Relaxed structures from a DFT study of Cd on C's site in SiC (P63mc)

They can include metastable forms and reference structures, such as a clean host or a free molecule. Learned potentials proposed many of the starting structures, and made any amorphous part.

A periodic cell (C47CdSi48, net moment 2 μB), relaxed in HSE06:
96
Lattice="0 0 10.0772 9.2335 5.3309 0 0 10.6619 0" pbc="T T T"
Si 4.632 2.675 0.006
Si 0.001 5.323 0.002
Si 3.095 5.338 0.006
Si 6.164 5.335 0.003
Si 1.539 7.978 0.007
Si 4.603 8.006 0.007
Si 3.072 10.666 0.002
Si 6.141 10.67 0.007
Si 7.697 13.31 0.007
C 1.608 2.704 1.779
C 7.631 8.033 1.78
C 0.001 10.587 1.78
C 0.001 5.32 1.895
C 3.089 5.338 1.889
C 6.166 5.336 1.896
C 1.541 7.983 1.89
C 4.607 8.002 1.89
C 3.069 10.667 1.895
C 6.146 10.669 1.89
C 4.629 13.332 1.89
C 7.695 13.315 1.891
Si 0.003 1.778 2.078
Si 3.079 1.791 2.503
Si 1.552 4.435 2.503
Si 4.624 4.446 2.518
Si 0 7.098 2.519
Si 3.078 7.108 2.52
Si 6.155 7.122 2.506
Si 1.527 9.764 2.505
Si 4.609 9.777 2.519
Si 7.681 9.766 2.505
Si 6.156 12.438 2.52
Si 7.707 15.096 2.506
Cd 9.229 7.106 4.336
C 4.628 4.448 4.413
C 1.577 4.498 4.408
C 0 7.094 4.413
C 3.079 7.109 4.408
C 6.088 7.114 4.411
C 1.572 9.707 4.41
C 4.606 9.779 4.413
C 7.654 9.833 4.41
C 3.147 12.442 4.408
C 6.158 12.438 4.408
C 7.667 15.042 4.411
Si -0.001 5.323 5.037
Si 6.163 5.335 5.038
Si 3.113 5.363 5.037
Si 1.55 7.947 5.039
Si 4.572 8.01 5.038
Si 3.073 10.664 5.037
Si 6.12 10.695 5.039
Si 4.663 13.34 5.037
Si 7.685 13.281 5.038
Si 1.843 2.839 5.198
Si 7.394 8.173 5.204
Si 0.004 10.313 5.204
C 0.001 5.327 6.922
C 3.092 5.34 6.923
C 6.158 5.331 6.923
C 1.541 7.978 6.926
C 4.602 8.003 6.925
C 3.075 10.663 6.922
C 6.141 10.672 6.925
C 4.633 13.333 6.924
C 7.694 13.31 6.926
C 1.589 2.693 7.02
C 7.643 8.025 7.028
C 0 10.602 7.027
Si 0.001 3.565 7.565
Si 3.131 3.584 7.592
Si 1.548 6.208 7.562
Si 4.623 6.231 7.562
Si 7.686 6.213 7.567
Si 0.002 8.824 7.596
Si 3.066 8.883 7.563
Si 6.106 8.915 7.596
Si 1.55 11.544 7.565
Si 7.688 11.539 7.563
Si 4.612 11.562 7.562
Si 6.17 14.214 7.563
C 0.002 3.559 9.442
C 3.131 3.583 9.447
C 7.692 6.217 9.442
C 0.003 8.825 9.449
C 6.106 8.916 9.449
C 1.545 11.548 9.441
C 1.547 6.205 9.456
C 4.628 6.232 9.456
C 3.065 8.887 9.456
C 7.691 11.537 9.456
C 4.609 11.563 9.456
C 6.173 14.218 9.456
Si 1.578 2.687 10.012
Si 7.658 8.018 10.013
Si 0.001 10.618 10.013

A periodic cell (C47CdSi48, charge -1, net moment 1 μB), relaxed in HSE06:
96
Lattice="0 0 10.0772 9.2335 5.3309 0 0 10.6619 0" pbc="T T T"
Si 4.635 2.677 0.009
Si 0.002 5.32 0.002
Si 3.098 5.339 0.008
Si 6.166 5.336 0.003
Si 1.539 7.979 0.008
Si 4.605 8.008 0.006
Si 3.069 10.668 0.001
Si 6.141 10.669 0.007
Si 7.7 13.309 0.006
C 1.605 2.703 1.78
C 7.633 8.028 1.784
C 9.231 15.921 1.783
C -0.001 5.318 1.893
C 3.091 5.341 1.889
C 6.165 5.336 1.894
C 1.54 7.984 1.891
C 4.606 8.003 1.887
C 3.067 10.667 1.893
C 6.146 10.666 1.89
C 4.633 13.332 1.89
C 7.694 13.312 1.887
Si 0.002 1.776 2.125
Si 3.079 1.793 2.512
Si 1.554 4.437 2.512
Si 4.623 4.446 2.522
Si 3.078 7.111 2.526
Si 6.153 7.12 2.511
Si 1.52 9.768 2.511
Si 4.606 9.777 2.521
Si 7.682 9.758 2.511
Si 6.157 12.435 2.526
Si 9.232 12.427 2.522
Si 7.704 15.093 2.511
Cd 0.045 1.793 4.382
C 4.625 4.448 4.413
C 1.602 4.547 4.404
C 3.074 7.127 4.411
C 6.048 7.109 4.407
C 1.548 9.719 4.411
C 4.598 9.781 4.413
C 7.654 9.808 4.412
C 3.188 12.444 4.405
C 6.163 12.42 4.412
C 9.23 12.419 4.414
C 7.634 14.999 4.406
Si 0.006 5.31 5.03
Si 6.159 5.331 5.029
Si 3.114 5.375 5.036
Si 1.538 7.959 5.036
Si 4.563 8.017 5.037
Si 3.06 10.677 5.03
Si 6.122 10.679 5.036
Si 4.668 13.336 5.036
Si 7.681 13.266 5.037
Si 1.856 2.859 5.18
Si 7.398 8.114 5.182
Si 9.178 15.669 5.18
C 0.002 5.324 6.919
C 3.097 5.347 6.926
C 6.159 5.332 6.919
C 1.54 7.979 6.925
C 4.603 8.007 6.927
C 3.073 10.666 6.919
C 6.142 10.669 6.925
C 4.64 13.334 6.925
C 7.696 13.307 6.928
C 1.605 2.704 7.037
C 7.643 8.022 7.022
C 9.23 15.93 7.024
Si 1.545 0.893 7.554
Si 0.009 3.556 7.555
Si 3.132 3.584 7.588
Si 1.55 6.207 7.559
Si 4.625 6.233 7.56
Si 7.69 6.214 7.56
Si 0.003 8.831 7.59
Si 3.064 8.886 7.559
Si 6.113 8.912 7.59
Si 7.69 11.536 7.56
Si 4.612 11.563 7.558
Si 6.172 14.213 7.56
C 0.003 3.558 9.439
C 7.692 6.216 9.441
C 0.004 8.827 9.449
C 6.11 8.915 9.449
C 1.545 11.549 9.438
C 3.14 3.588 9.451
C 1.548 6.205 9.455
C 4.631 6.234 9.456
C 3.065 8.888 9.455
C 7.691 11.536 9.454
C 4.61 11.563 9.455
C 6.177 14.219 9.456
Si 1.581 2.689 10.014
Si 7.664 8.015 10.018
Si 0.001 10.622 10.018

A periodic cell (C47CdSi48, charge -2), relaxed in HSE06:
96
Lattice="0 0 10.0772 9.2335 5.3309 0 0 10.6619 0" pbc="T T T"
Si 4.631 2.678 0.009
Si 0 5.316 0.002
Si 3.096 5.336 0.009
Si 6.169 5.338 0.003
Si 1.536 7.976 0.008
Si 4.603 8.009 0.008
Si 3.065 10.669 0.002
Si 6.137 10.669 0.008
Si 7.699 13.308 0.008
C 1.595 2.697 1.79
C 7.634 8.03 1.784
C 0 10.592 1.785
C -0.001 5.317 1.892
C 3.09 5.337 1.889
C 6.167 5.337 1.893
C 1.541 7.979 1.888
C 4.603 8.002 1.888
C 3.066 10.667 1.891
C 6.142 10.672 1.888
C 4.629 13.333 1.889
C 7.693 13.312 1.889
Si 9.228 7.105 2.172
Si 3.075 1.791 2.518
Si 1.55 4.431 2.518
Si 4.626 4.447 2.525
Si -0.001 7.095 2.524
Si 3.078 7.105 2.534
Si 6.155 7.124 2.518
Si 1.524 9.762 2.519
Si 4.605 9.778 2.524
Si 7.677 9.765 2.518
Si 6.155 12.44 2.534
Si 7.709 15.096 2.518
Cd 0.005 1.78 4.425
C 1.603 4.537 4.405
C 4.636 4.453 4.414
C 0.001 7.085 4.413
C 3.083 7.104 4.415
C 6.045 7.123 4.406
C 1.596 9.653 4.406
C 4.598 9.784 4.413
C 7.619 9.878 4.406
C 3.197 12.444 4.405
C 6.158 12.444 4.415
C 7.653 15.003 4.407
Si 6.183 5.346 5.022
Si 3.119 5.362 5.034
Si 1.553 7.933 5.034
Si 4.57 8.015 5.034
Si 9.231 10.635 5.022
Si 3.057 10.67 5.023
Si 6.11 10.703 5.034
Si 4.669 13.346 5.035
Si 7.689 13.278 5.033
Si 1.836 2.832 5.162
Si 7.416 8.169 5.156
Si 0.015 10.332 5.156
C 0 5.322 6.917
C 3.098 5.343 6.927
C 6.163 5.335 6.917
C 1.542 7.971 6.928
C 4.599 8.006 6.928
C 3.071 10.665 6.917
C 6.136 10.676 6.927
C 4.638 13.337 6.927
C 7.695 13.306 6.928
C 1.601 2.7 7.03
C 7.633 8.033 7.028
C 0.002 10.59 7.027
Si 1.537 0.89 7.547
Si 0.002 3.549 7.547
Si 7.7 6.222 7.544
Si 3.124 3.579 7.583
Si 1.548 6.202 7.557
Si 4.627 6.233 7.556
Si 0.003 8.833 7.583
Si 3.062 8.884 7.557
Si 6.113 8.912 7.584
Si 7.687 11.536 7.556
Si 4.608 11.565 7.557
Si 6.174 14.216 7.557
C 0.001 3.558 9.437
C 7.693 6.218 9.435
C 1.543 11.548 9.437
C 3.134 3.585 9.452
C 1.547 6.201 9.454
C 4.63 6.234 9.455
C 0.003 8.822 9.45
C 3.062 8.887 9.454
C 6.102 8.918 9.45
C 7.689 11.534 9.454
C 4.606 11.565 9.454
C 6.175 14.219 9.455
Si 1.573 2.684 10.023
Si 7.661 8.015 10.02
Si 0 10.622 10.021

A periodic cell (C47CdSi48), relaxed in HSE06:
96
Lattice="0 0 10.0772 9.2335 5.3309 0 0 10.6619 0" pbc="T T T"
Si 0.003 5.321 0.004
Si 3.099 5.341 0.009
Si 6.162 5.332 0.006
Si 1.54 7.98 0.008
Si 4.607 8.005 0.008
Si 3.07 10.666 0.001
Si 6.146 10.666 0.011
Si 4.637 13.336 0.01
Si 7.699 13.307 0.004
C 1.612 2.705 1.772
C 7.644 8.016 1.794
C 9.226 15.908 1.77
C 0 5.317 1.897
C 3.092 5.343 1.89
C 6.162 5.332 1.897
C 1.539 7.987 1.895
C 4.612 8.001 1.891
C 3.066 10.666 1.896
C 6.152 10.655 1.896
C 4.636 13.328 1.893
C 7.694 13.307 1.886
Si 0.02 1.758 2.089
Si 3.081 1.794 2.507
Si 1.558 4.442 2.507
Si 4.62 4.443 2.521
Si 3.079 7.115 2.521
Si 6.157 7.114 2.508
Si 7.691 9.746 2.506
Si 1.513 9.773 2.5
Si 4.606 9.774 2.52
Si 6.159 12.425 2.521
Si 9.231 12.426 2.52
Si 7.696 15.085 2.5
Cd 0.086 1.791 4.349
C 4.612 4.447 4.413
C 1.607 4.572 4.402
C 6.074 7.099 4.414
C 3.073 7.159 4.41
C 7.696 9.733 4.419
C 1.492 9.796 4.412
C 4.591 9.781 4.416
C 6.159 12.391 4.41
C 9.223 12.423 4.415
C 3.157 12.453 4.406
C 7.603 14.984 4.401
Si 0.015 5.315 5.038
Si 6.137 5.316 5.038
Si 3.112 5.398 5.038
Si 1.52 7.985 5.039
Si 4.565 8.023 5.043
Si 3.053 10.69 5.039
Si 6.126 10.652 5.043
Si 7.667 13.248 5.04
Si 4.657 13.328 5.038
Si 1.853 2.908 5.195
Si 7.4 8.073 5.228
Si 9.094 15.665 5.193
C 0.003 5.325 6.923
C 6.153 5.328 6.924
C 3.095 5.352 6.926
C 1.539 7.987 6.922
C 4.607 8.007 6.93
C 3.072 10.666 6.921
C 6.147 10.661 6.928
C 4.639 13.33 6.924
C 7.693 13.305 6.926
C 1.606 2.709 7.04
C 7.651 8.011 7.033
C 9.219 15.942 7.012
Si 1.549 0.896 7.556
Si 0.016 3.562 7.567
Si 3.137 3.588 7.593
Si 1.549 6.212 7.561
Si 4.622 6.233 7.566
Si 7.678 6.205 7.579
Si 0.001 8.827 7.59
Si 3.066 8.889 7.563
Si 6.11 8.911 7.604
Si 7.692 11.535 7.565
Si 4.614 11.561 7.561
Si 6.169 14.209 7.565
C 0.005 3.558 9.445
C 7.689 6.212 9.447
C 0.004 8.827 9.442
C 1.543 11.549 9.436
C 3.144 3.589 9.451
C 1.548 6.207 9.457
C 4.631 6.234 9.457
C 3.068 8.887 9.457
C 6.117 8.91 9.456
C 7.693 11.534 9.456
C 4.613 11.559 9.458
C 6.176 14.216 9.457
Si 1.588 2.692 10.008
Si 7.668 8.01 10.021
Si 0 10.616 10.008

A periodic cell (C47CdSi48, charge +2), relaxed in HSE06:
96
Lattice="0 0 10.0772 9.2335 5.3309 0 0 10.6619 0" pbc="T T T"
Si 6.159 5.332 0.005
Si 1.547 7.982 0.016
Si 4.605 8.005 0.009
Si 6.147 10.674 0.011
Si 7.694 13.311 0.014
C 1.651 2.734 1.747
C 7.663 8.031 1.803
C 0.009 10.631 1.816
C 0.006 5.328 1.893
C 3.1 5.349 1.88
C 6.169 5.339 1.899
C 1.546 7.997 1.901
C 4.621 8.008 1.893
C 3.076 10.671 1.895
C 6.157 10.669 1.897
C 4.64 13.339 1.881
C 7.704 13.326 1.897
Si 0.076 1.841 2.022
Si 3.101 1.795 2.476
Si 4.627 4.45 2.51
Si 1.566 4.459 2.477
Si 0.006 7.105 2.517
Si 3.087 7.119 2.51
Si 6.161 7.12 2.494
Si 1.533 9.778 2.504
Si 4.616 9.782 2.516
Si 7.694 9.771 2.502
Si 6.165 12.441 2.51
Si 7.705 15.104 2.498
Cd 9.137 6.985 4.279
C 4.62 4.445 4.408
C 1.557 4.478 4.391
C 3.074 7.122 4.404
C 6.121 7.101 4.41
C 1.532 9.773 4.419
C 4.602 9.775 4.414
C 7.692 9.769 4.416
C 3.108 12.438 4.391
C 6.158 12.422 4.403
C 9.228 12.425 4.415
C 7.665 15.065 4.414
Si 0.001 5.329 5.05
Si 3.11 5.368 5.035
Si 4.57 8.012 5.046
Si 6.12 10.677 5.048
Si 4.66 13.336 5.035
Si 7.68 13.272 5.047
Si 1.837 2.845 5.139
Si 6.145 5.323 5.053
Si 1.536 7.957 5.05
Si 3.075 10.664 5.051
Si 7.342 8.172 5.266
Si 9.202 15.553 5.302
C 1.542 2.667 6.936
C -0.001 5.33 6.924
C 3.084 5.339 6.911
C 6.153 5.328 6.928
C 1.536 7.984 6.932
C 4.604 8 6.928
C 3.076 10.66 6.925
C 6.145 10.663 6.928
C 4.627 13.326 6.912
C 7.692 13.311 6.931
C 7.647 8.014 7.042
C 9.226 15.928 7.067
Si 3.128 3.581 7.557
Si 1.545 6.211 7.566
Si 4.619 6.227 7.567
Si 7.671 6.203 7.593
Si 3.067 8.881 7.57
Si 6.096 8.916 7.616
Si 9.228 8.906 7.566
Si 1.554 11.532 7.569
Si 7.686 11.539 7.57
Si 4.613 11.557 7.565
Si 9.232 14.14 7.633
Si 6.163 14.211 7.568
C 1.548 0.894 9.44
C 0.009 3.56 9.437
C 3.126 3.582 9.41
C 1.548 6.213 9.455
C 4.628 6.233 9.455
C 7.691 6.218 9.459
C 0.004 8.834 9.479
C 3.069 8.888 9.459
C 6.116 8.913 9.465
C 7.693 11.541 9.459
C 4.615 11.561 9.455
C 6.173 14.218 9.456
Si 1.595 2.698 9.983
Si 7.665 8.018 10.013
Si 0.002 10.63 10.019
Si 0.004 5.331 10.075
Si 3.095 5.343 10.069
Si 3.079 10.666 10.076
Si 4.635 13.336 10.069

A periodic cell (C47CdSi48, charge +1, net moment 3 μB), relaxed in HSE06:
96
Lattice="0 0 10.0772 9.2335 5.3309 0 0 10.6619 0" pbc="T T T"
Si 0 5.326 0.002
Si 3.091 5.34 0.006
Si 6.159 5.332 0.002
Si 1.541 7.978 0.006
Si 4.601 8.002 0.006
Si 3.074 10.662 0.001
Si 6.142 10.671 0.005
Si 4.632 13.332 0.006
Si 7.692 13.31 0.006
C 1.585 2.691 1.817
C 7.646 8.022 1.814
C 9.232 15.936 1.815
C -0.001 5.322 1.895
C 3.087 5.335 1.889
C 6.161 5.333 1.896
C 1.539 7.983 1.888
C 4.606 8.001 1.888
C 3.071 10.664 1.895
C 6.145 10.666 1.888
C 4.626 13.331 1.889
C 7.694 13.315 1.889
Si 9.23 7.105 2.086
Si 1.549 4.448 2.506
Si 4.62 4.443 2.519
Si 3.076 7.106 2.519
Si 6.14 7.113 2.507
Si 1.538 9.756 2.506
Si 4.61 9.774 2.519
Si 7.679 9.78 2.506
Si 3.089 12.443 2.506
Si 6.154 12.437 2.519
Si 9.232 12.431 2.52
Si 7.692 15.087 2.507
Cd 0 1.776 4.404
C 4.626 4.447 4.414
C 1.579 4.509 4.407
C 3.078 7.107 4.407
C 6.076 7.11 4.409
C 1.581 9.697 4.407
C 4.607 9.777 4.414
C 7.65 9.845 4.407
C 3.158 12.438 4.407
C 6.156 12.437 4.407
C 9.232 12.426 4.414
C 7.658 15.033 4.409
Si 6.156 5.33 5.043
Si 3.117 5.368 5.041
Si 1.553 7.938 5.041
Si 4.562 8.01 5.04
Si 3.079 10.659 5.042
Si 6.113 10.701 5.041
Si 9.232 10.661 5.043
Si 4.67 13.341 5.041
Si 7.681 13.272 5.04
Si 1.882 2.861 5.184
Si 7.357 8.194 5.181
Si 0.004 10.268 5.182
C 0 5.328 6.924
C 3.09 5.338 6.927
C 6.156 5.33 6.924
C 1.54 7.979 6.928
C 4.604 8.002 6.927
C 3.077 10.661 6.924
C 6.142 10.669 6.927
C 4.63 13.332 6.927
C 7.694 13.311 6.927
C 1.58 2.688 7.003
C 7.654 8.019 7.002
C 0 10.613 7.002
Si 0.001 3.569 7.561
Si 3.127 3.581 7.595
Si 1.546 6.209 7.565
Si 4.622 6.229 7.564
Si 7.682 6.21 7.561
Si 0.001 8.828 7.594
Si 3.067 8.882 7.564
Si 6.109 8.912 7.594
Si 1.554 11.541 7.562
Si 7.688 11.54 7.564
Si 4.613 11.56 7.565
Si 6.168 14.213 7.564
C 0.001 3.555 9.444
C 7.694 6.218 9.444
C 1.542 11.548 9.444
C 3.118 3.576 9.458
C 1.544 6.207 9.456
C 4.626 6.228 9.457
C 0.001 8.838 9.456
C 3.067 8.886 9.456
C 6.116 8.908 9.456
C 7.691 11.538 9.456
C 4.609 11.559 9.456
C 6.169 14.217 9.457
Si 1.572 2.683 10.017
Si 7.66 8.015 10.015
Si 0 10.621 10.016

A periodic cell (C47CdSi48, charge +4), relaxed in DD-RSH-CAM:
96
Lattice="0 0 10.0772 9.2335 5.3309 0 0 10.6619 0" pbc="T T T"
Si 0 5.338 0.002
Si 3.086 5.347 0.009
Si 6.149 5.325 0.002
Si 1.548 7.98 0.008
Si 4.598 7.994 0.008
Si 3.085 10.657 0.002
Si 6.147 10.676 0.007
Si 4.635 13.325 0.009
Si 7.685 13.31 0.009
C 1.566 2.681 1.849
C 7.664 8.011 1.849
C 9.232 15.958 1.849
C 4.621 2.667 1.893
C 3.082 5.332 1.893
C 6.156 5.329 1.899
Si 9.23 7.106 1.88
C 1.537 7.991 1.892
C 4.613 7.998 1.892
C 3.076 10.662 1.898
C 6.15 10.661 1.891
C 9.232 10.659 1.898
C 7.695 13.32 1.893
Si 4.615 4.44 2.517
Si 1.544 4.463 2.496
Si 3.076 7.108 2.507
Si 6.132 7.101 2.498
Si 1.552 9.755 2.495
Si 4.615 9.771 2.517
Si 7.686 9.792 2.495
Si 3.098 12.433 2.496
Si 6.155 12.435 2.507
Si 9.232 12.438 2.517
Si 7.678 15.085 2.498
Cd 0.009 1.776 4.283
C 4.624 4.446 4.415
C 1.55 4.469 4.406
C 3.076 7.113 4.401
C 6.124 7.103 4.409
C 1.558 9.751 4.406
C 4.608 9.775 4.416
C 7.684 9.8 4.406
C 3.106 12.434 4.406
C 6.157 12.431 4.401
C 9.232 12.429 4.416
C 7.676 15.077 4.409
Si 3.122 5.371 5.05
Si 4.557 8.014 5.049
Si 7.68 13.263 5.049
Si -0.001 5.341 5.063
Si 6.146 5.324 5.065
Si 1.549 7.937 5.052
Si 3.088 10.655 5.063
Si 6.109 10.699 5.052
Si 4.673 13.344 5.051
Si 1.948 2.901 5.23
Si 7.297 8.224 5.222
Si 0 10.196 5.225
C 0 5.335 6.931
C 3.084 5.337 6.929
C 6.151 5.326 6.933
C 1.54 7.986 6.929
C 4.607 7.997 6.928
C 3.082 10.658 6.931
C 6.148 10.665 6.929
C 4.626 13.329 6.929
C 7.693 13.316 6.928
C 1.555 2.674 6.981
C 7.68 8.004 6.979
C 0.001 10.643 6.98
Si 0 3.586 7.566
Si 3.139 3.588 7.604
Si 1.545 6.213 7.574
Si 4.619 6.226 7.574
Si 7.667 6.202 7.565
Si 0.001 8.817 7.602
Si 3.071 8.882 7.574
Si 6.099 8.916 7.601
Si 1.568 11.533 7.566
Si 7.689 11.543 7.574
Si 4.616 11.556 7.574
Si 6.164 14.212 7.574
C 0 3.556 9.447
C 7.694 6.217 9.446
C 1.542 11.549 9.447
C 3.112 3.573 9.466
C 1.543 6.211 9.459
C 4.622 6.225 9.46
C 0 8.846 9.463
C 3.071 8.885 9.459
C 6.122 8.902 9.462
C 7.692 11.542 9.46
C 4.612 11.556 9.459
C 6.165 14.215 9.46
Si 1.575 2.686 9.991
Si 7.656 8.016 9.99
Si -0.001 10.617 9.99

A periodic cell (C47CdSi48, charge +3, net moment 1 μB), relaxed in DD-RSH-CAM:
96
Lattice="0 0 10.0772 9.2335 5.3309 0 0 10.6619 0" pbc="T T T"
Si 3.095 5.345 0
Si 1.552 7.982 0.005
Si 4.607 8.002 0.002
Si 6.151 10.675 0.001
Si 4.639 13.332 0
Si 7.695 13.312 0.005
C 1.606 2.705 1.799
C 7.65 8.03 1.807
C 0.006 10.615 1.815
Si 0.015 1.798 1.946
C 0.006 5.328 1.893
C 3.093 5.339 1.886
C 6.168 5.336 1.895
C 1.544 7.992 1.89
C 4.618 8.004 1.888
C 3.079 10.667 1.894
C 6.155 10.667 1.887
C 4.631 13.335 1.886
C 7.702 13.322 1.89
Si 4.626 4.447 2.51
Si 1.556 4.455 2.486
Si 0.005 7.105 2.511
Si 3.084 7.113 2.502
Si 6.15 7.114 2.489
Si 1.545 9.764 2.49
Si 4.619 9.778 2.511
Si 7.69 9.783 2.489
Si 3.096 12.447 2.485
Si 6.162 12.439 2.502
Si 7.698 15.094 2.491
Cd 9.225 7.035 4.28
C 4.63 4.448 4.409
C 1.554 4.467 4.399
C 0.004 7.099 4.411
C 3.085 7.115 4.396
C 6.14 7.106 4.405
C 1.559 9.759 4.405
C 4.613 9.778 4.41
C 7.693 9.797 4.402
C 3.101 12.437 4.399
C 6.161 12.432 4.396
C 7.684 15.083 4.407
Si 3.122 5.367 5.041
Si 1.554 7.942 5.046
Si 4.573 8.015 5.042
Si 6.12 10.694 5.044
Si 4.668 13.344 5.042
Si 7.686 13.269 5.043
Si 0.006 5.338 5.053
Si 6.154 5.328 5.057
Si 3.09 10.66 5.054
Si 1.905 2.881 5.216
Si 7.337 8.211 5.228
Si 0.004 10.186 5.261
C 0.006 5.334 6.924
C 3.09 5.338 6.918
C 6.157 5.329 6.927
C 1.545 7.987 6.924
C 4.613 8 6.921
C 3.086 10.661 6.925
C 6.154 10.667 6.921
C 4.632 13.33 6.919
C 7.698 13.316 6.923
C 1.562 2.676 6.981
C 7.675 8.009 6.996
C 0.004 10.625 7.013
Si 0.005 3.583 7.569
Si 3.143 3.588 7.591
Si 1.551 6.213 7.567
Si 4.625 6.229 7.567
Si 7.674 6.204 7.575
Si 0.006 8.814 7.612
Si 3.077 8.883 7.568
Si 6.105 8.917 7.598
Si 1.57 11.534 7.571
Si 7.694 11.543 7.567
Si 4.621 11.558 7.567
Si 6.17 14.213 7.568
C 0.008 3.56 9.441
C 3.124 3.579 9.444
C 7.697 6.22 9.445
C 1.55 11.552 9.443
C 1.551 6.212 9.454
C 4.63 6.23 9.454
C 0.007 8.841 9.461
C 3.075 8.888 9.455
C 6.124 8.909 9.45
C 7.698 11.543 9.454
C 4.618 11.561 9.454
C 6.173 14.218 9.455
Si 1.586 2.691 9.995
Si 7.663 8.02 9.998
Si 0.006 10.624 10.002
Si 0.007 5.334 10.074
Si 6.16 5.331 10.076
Si 3.086 10.663 10.074

A periodic cell (C47CdSi48, charge +2, net moment 2 μB), relaxed in DD-RSH-CAM:
96
Lattice="0 0 10.0772 9.2335 5.3309 0 0 10.6619 0" pbc="T T T"
Si 0.001 5.331 0
Si 3.093 5.345 0.006
Si 6.156 5.33 0.001
Si 1.544 7.982 0.006
Si 4.604 8.002 0.002
Si 3.078 10.663 -0.001
Si 6.146 10.671 0.003
Si 4.636 13.332 0.007
Si 7.692 13.311 0.004
C 1.588 2.696 1.814
C 7.64 8.023 1.807
C 9.227 15.936 1.812
C -0.001 5.325 1.895
C 3.087 5.341 1.889
C 6.159 5.333 1.895
C 1.537 7.99 1.892
C 4.61 8.003 1.886
C 3.07 10.665 1.895
C 6.149 10.662 1.889
C 4.628 13.331 1.89
C 7.694 13.316 1.888
Si 9.225 7.11 2.013
Si 4.617 4.444 2.516
Si 1.552 4.457 2.5
Si 3.077 7.114 2.511
Si 6.14 7.11 2.496
Si 1.532 9.766 2.496
Si 4.61 9.775 2.515
Si 7.685 9.774 2.494
Si 3.092 12.446 2.499
Si 6.156 12.433 2.511
Si 9.23 12.433 2.516
Si 7.686 15.086 2.499
Cd 0.091 1.769 4.345
C 4.618 4.445 4.412
C 1.581 4.525 4.404
C 3.077 7.135 4.403
C 6.096 7.098 4.405
C 1.531 9.772 4.407
C 4.603 9.776 4.413
C 7.693 9.77 4.407
C 3.143 12.441 4.404
C 6.162 12.413 4.402
C 9.228 12.428 4.413
C 7.637 15.03 4.405
Si 0.009 5.332 5.049
Si 6.14 5.318 5.05
Si 3.116 5.385 5.042
Si 1.537 7.96 5.045
Si 4.562 8.017 5.043
Si 3.077 10.67 5.05
Si 6.119 10.677 5.044
Si 4.669 13.334 5.042
Si 7.674 13.259 5.042
Si 1.924 2.911 5.217
Si 7.35 8.149 5.201
Si 9.171 15.578 5.219
C 0.002 5.331 6.925
C 3.091 5.343 6.926
C 6.153 5.328 6.926
C 1.54 7.988 6.925
C 4.609 8.002 6.924
C 3.079 10.663 6.925
C 6.15 10.663 6.924
C 4.633 13.33 6.926
C 7.695 13.313 6.926
C 1.584 2.693 7.014
C 7.673 8.004 6.989
C 9.228 15.955 7.005
Si 0.01 3.576 7.567
Si 3.138 3.587 7.601
Si 1.549 6.213 7.566
Si 4.621 6.23 7.567
Si 7.673 6.203 7.573
Si 0.002 8.823 7.6
Si 3.071 8.885 7.566
Si 6.109 8.912 7.592
Si 1.56 11.545 7.565
Si 7.692 11.541 7.566
Si 4.617 11.559 7.565
Si 6.167 14.211 7.567
C 0.002 3.557 9.445
C 7.691 6.218 9.446
C 6.122 8.906 9.448
C 1.542 11.55 9.445
C 3.125 3.581 9.46
C 1.546 6.211 9.457
C 4.627 6.23 9.456
C 0.002 8.84 9.456
C 3.069 8.887 9.455
C 7.693 11.54 9.455
C 4.613 11.559 9.456
C 6.17 14.217 9.456
Si 1.579 2.689 10.009
Si 7.66 8.016 10.006
Si 9.232 15.952 10.008

A periodic cell (C47CdSi48, charge +1, net moment 1 μB), relaxed in DD-RSH-CAM:
96
Lattice="0 0 10.0772 9.2335 5.3309 0 0 10.6619 0" pbc="T T T"
Si 0.003 5.326 -0.001
Si 3.096 5.342 0.001
Si 6.16 5.333 0.004
Si 1.543 7.982 0.011
Si 4.605 8.006 0.005
Si 3.075 10.666 -0.001
Si 6.146 10.67 0.008
Si 4.636 13.337 0.001
Si 7.696 13.311 0.008
C 1.628 2.719 1.763
C 7.642 8.028 1.79
C -0.001 10.603 1.792
C 0.002 5.322 1.895
C 3.094 5.346 1.886
C 6.164 5.336 1.897
C 1.54 7.993 1.897
C 4.613 8.006 1.889
C 3.071 10.669 1.895
C 6.153 10.664 1.895
C 4.637 13.334 1.886
C 7.699 13.318 1.891
Si 0.032 1.802 2.045
Si 3.091 1.795 2.491
Si 1.56 4.449 2.492
Si 4.623 4.447 2.515
Si 0.001 7.1 2.517
Si 3.08 7.118 2.514
Si 6.154 7.118 2.498
Si 1.522 9.778 2.5
Si 4.61 9.778 2.517
Si 7.69 9.758 2.5
Si 6.162 12.435 2.514
Si 7.701 15.097 2.5
Cd 0.034 1.752 4.319
C 4.616 4.444 4.411
C 1.58 4.516 4.399
C 3.068 7.138 4.405
C 6.083 7.096 4.408
C 7.696 9.748 4.414
C 1.515 9.788 4.414
C 4.599 9.776 4.413
C 3.149 12.441 4.399
C 6.166 12.408 4.405
C 9.226 12.423 4.414
C 7.638 15.031 4.409
Si 0.008 5.321 5.044
Si 6.14 5.319 5.045
Si 3.109 5.381 5.036
Si 1.527 7.97 5.044
Si 4.563 8.015 5.042
Si 3.07 10.675 5.045
Si 6.125 10.664 5.043
Si 4.668 13.33 5.036
Si 7.677 13.264 5.042
Si 1.885 2.878 5.186
Si 7.358 8.116 5.234
Si 9.156 15.609 5.252
C 0.001 5.328 6.923
C 3.089 5.344 6.918
C 6.153 5.328 6.925
C 1.538 7.986 6.926
C 4.605 8.003 6.926
C 3.076 10.663 6.923
C 6.147 10.663 6.925
C 4.634 13.329 6.918
C 7.694 13.311 6.928
C 1.58 2.69 6.999
C 7.652 8.011 7.028
C 9.224 15.939 7.041
Si 0.006 3.57 7.567
Si 3.134 3.585 7.581
Si 1.548 6.212 7.563
Si 4.62 6.23 7.566
Si 7.673 6.204 7.586
Si 0 8.819 7.611
Si 3.068 8.885 7.566
Si 6.105 8.914 7.603
Si 1.555 11.544 7.567
Si 7.69 11.539 7.566
Si 4.615 11.559 7.563
Si 6.167 14.211 7.566
C 0.006 3.558 9.44
C 3.135 3.586 9.434
C 1.546 11.552 9.44
C 1.548 6.21 9.456
C 4.629 6.234 9.456
C 7.689 6.216 9.452
C 0.004 8.831 9.459
C 3.068 8.888 9.457
C 6.115 8.913 9.453
C 7.693 11.539 9.457
C 4.614 11.561 9.456
C 6.175 14.218 9.456
Si 1.589 2.694 9.999
Si 7.662 8.016 10.014
Si 0 10.624 10.015
